Relaxed structures: Re(0001) on TaN-ended Ta2N(10−11) (ε-Fe2N structure)

The metal film is strained to fit the substrate, and the learned potential PET-MAD placed it. DFT then relaxed the substrate's upper half and the film's two nearest planes, with the rest of the film rigid.

The strained film alone (48 Re atoms), relaxed in r2SCAN+rVV10:
48
Lattice="1.9307 4.9132 0 -12.5026 4.9132 0 0 0 29.2939" pbc="T T F"
Re -11.49 6.6 16.048
Re -10.548 9.029 16.53
Re -9.957 4.469 16.613
Re -1.325 1.355 17.134
Re -5.727 3.039 17.083
Re -3.073 3.399 17.106
Re -0.474 3.806 17.103
Re -7.41 5.061 17.069
Re -4.738 5.472 17.085
Re -2.087 5.888 17.091
Re -9.159 6.973 17.074
Re -6.434 7.463 17.076
Re -11.302 5.494 18.48
Re -7.165 3.6 19.229
Re -4.559 4.007 19.241
Re -6.221 6.072 19.248
Re -3.591 6.461 19.239
Re -7.854 8.225 19.2
Re -2.922 1.965 19.295
Re -1.955 4.422 19.262
Re 0.647 4.855 19.314
Re -10.316 7.866 19.276
Re -0.345 2.4 19.429
Re -8.823 5.68 19.388
Re -1.546 1.432 21.635
Re -5.714 3.07 21.635
Re -3.147 3.479 21.635
Re -0.581 3.888 21.635
Re -9.881 4.707 21.635
Re -7.315 5.117 21.635
Re -4.748 5.526 21.635
Re -2.182 5.936 21.635
Re -11.482 6.755 21.635
Re -8.916 7.164 21.635
Re -6.349 7.573 21.635
Re -10.517 9.211 21.635
Re -2.935 1.978 23.86
Re -0.369 2.387 23.86
Re -7.103 3.616 23.86
Re -4.537 4.025 23.86
Re -1.97 4.434 23.86
Re 0.596 4.844 23.86
Re -11.27 5.253 23.86
Re -8.704 5.663 23.86
Re -6.138 6.072 23.86
Re -3.571 6.482 23.86
Re -10.305 7.71 23.86
Re -7.739 8.119 23.86

The substrate's slab alone (18 N and 36 Ta atoms), relaxed in r2SCAN+rVV10:
54
Lattice="1.9307 4.9132 0 -12.5026 4.9132 0 0 0 29.2939" pbc="T T F"
Ta -0.209 1.63 5.5
Ta -5.495 6.543 5.5
Ta -2.83 2.124 5.998
Ta -8.116 7.037 5.998
Ta -5.138 3.947 6.497
Ta -10.424 8.86 6.497
N -10.296 4.065 6.634
N -3.08 4.065 6.634
Ta -8.202 4.128 6.986
Ta -0.985 4.128 6.986
N -6.705 2.659 7.172
N 0.511 2.659 7.172
Ta -10.539 6.01 7.468
Ta -3.323 6.01 7.468
N -8.396 6.125 7.834
N -1.179 6.125 7.834
Ta -0.962 1.324 8.128
Ta -6.248 6.237 8.128
Ta -3.303 3.172 8.697
Ta -8.588 8.086 8.697
Ta -6.253 3.393 9.16
Ta 0.963 3.393 9.16
Ta -8.595 5.267 9.782
Ta -1.378 5.267 9.782
N -1.171 0.46 10.05
N -6.457 5.373 10.05
Ta -11.521 5.483 10.294
Ta -4.304 5.483 10.294
N -10.052 3.951 10.628
N -2.835 3.951 10.628
Ta -1.385 2.418 10.946
Ta -6.67 7.331 10.946
N 0.745 2.496 11.16
N -4.541 7.409 11.16
Ta -4.337 2.642 11.402
Ta -9.623 7.555 11.402
Ta -6.62 4.455 11.96
Ta 0.597 4.455 11.96
Ta -9.734 4.741 12.601
Ta -2.517 4.741 12.601
Ta 0.536 1.647 13.154
Ta -4.749 6.56 13.154
N -9.833 6.674 13.43
N -2.616 6.674 13.43
Ta -2.412 1.762 13.544
Ta -7.698 6.675 13.544
N -6.145 5.206 14.004
N 1.072 5.206 14.004
Ta -4.651 3.685 14.09
Ta -9.937 8.598 14.09
Ta -7.774 3.898 14.406
Ta -0.558 3.898 14.406
N -2.6 3.581 14.55
N -7.886 8.494 14.55

The strained film alone (48 Re atoms), relaxed in r2SCAN+rVV10:
48
Lattice="1.9307 4.9132 0 -12.5026 4.9132 0 0 0 29.2939" pbc="T T F"
Re -2.247 1.243 16.476
Re 0.32 1.652 16.476
Re -6.414 2.881 16.476
Re -3.848 3.29 16.476
Re -1.281 3.699 16.476
Re 1.285 4.109 16.476
Re -10.582 4.518 16.476
Re -8.015 4.928 16.476
Re -5.449 5.337 16.476
Re -2.882 5.747 16.476
Re -9.616 6.975 16.476
Re -7.05 7.384 16.476
Re -3.653 1.794 18.655
Re -1.087 2.204 18.655
Re -7.821 3.432 18.655
Re -5.254 3.841 18.655
Re -2.688 4.251 18.655
Re -0.122 4.66 18.655
Re -11.988 5.07 18.655
Re -9.422 5.479 18.655
Re -6.856 5.889 18.655
Re -4.289 6.298 18.655
Re -11.023 7.526 18.655
Re -8.457 7.936 18.655
Re -2.26 1.247 21.027
Re 0.306 1.656 21.027
Re -6.427 2.885 21.027
Re -3.861 3.294 21.027
Re -1.295 3.704 21.027
Re 1.272 4.113 21.027
Re -10.595 4.522 21.027
Re -8.029 4.932 21.027
Re -5.462 5.341 21.027
Re -2.896 5.751 21.027
Re -9.63 6.979 21.027
Re -7.063 7.388 21.027
Re -3.649 1.793 23.252
Re -1.083 2.202 23.252
Re -7.817 3.431 23.252
Re -5.25 3.84 23.252
Re -2.684 4.249 23.252
Re -0.117 4.659 23.252
Re -11.984 5.068 23.252
Re -9.418 5.478 23.252
Re -6.851 5.887 23.252
Re -4.285 6.297 23.252
Re -11.019 7.525 23.252
Re -8.452 7.934 23.252
